Relaxed crystal structures

Cd2Sb2O7 (P3121), relaxed in r2SCAN:
{"group": "P3_121", "cell": {"a": 7.283, "c": 17.874}, "sites": [["Cd", "3a", 0.8309, 0, "1/3"], ["Cd", "3b", 0.8535, 0, "5/6"], ["Cd", "6c", 0.5014, 0.3567, 0.1624], ["Sb", "3a", 0.3299, 0, "1/3"], ["Sb", "3b", 0.3222, 0, "5/6"], ["Sb", "6c", 0.6685, 0.1695, -0.0025], ["O", "6c", 0.9516, 0.3895, 0.9657], ["O", "6c", 0.9748, 0.7764, 0.0199], ["O", "6c", 0.5622, 0.3642, 0.0164], ["O", "6c", 0.1442, 0.601, 0.1113], ["O", "6c", 0.7402, 0.2008, 0.1048], ["O", "6c", 0.6497, 0.6888, 0.1117], ["O", "6c", 0.1512, 0.198, 0.1151]]}

Cd2Sb2O7 (P21), relaxed in r2SCAN:
{"group": "P2_1", "cell": {"a": 7.606, "b": 5.449, "c": 13.506, "beta": 98.11}, "sites": [["Cd", "2a", 0.2236, 0.7611, 0.9002], ["Cd", "2a", 0.7177, 0.75, 0.877], ["Cd", "2a", 0.137, 0.2886, 0.5611], ["Cd", "2a", 0.6361, 0.2465, 0.5776], ["Sb", "2a", 0.9726, 0.2589, 0.8925], ["Sb", "2a", 0.4734, 0.2613, 0.8919], ["Sb", "2a", 0.9212, 0.7493, 0.6837], ["Sb", "2a", 0.417, 0.7596, 0.6836], ["O", "2a", 0.2236, 0.3567, 0.8961], ["O", "2a", 0.7304, 0.1622, 0.921], ["O", "2a", 0.1762, 0.6556, 0.7081], ["O", "2a", 0.6771, 0.8512, 0.7081], ["O", "2a", 0.9432, 0.5552, 0.9844], ["O", "2a", 0.5461, 0.56, 0.982], ["O", "2a", 0.884, 0.4798, 0.7871], ["O", "2a", 0.5065, 0.4764, 0.7829], ["O", "2a", -0.0075, 0.9562, 0.8172], ["O", "2a", 0.4204, 0.9495, 0.8228], ["O", "2a", 0.9216, 0.0162, 0.5914], ["O", "2a", 0.3754, 0.0584, 0.6125], ["O", "2a", 0.8665, 0.513, 0.5792], ["O", "2a", 0.4152, 0.5446, 0.5707]]}
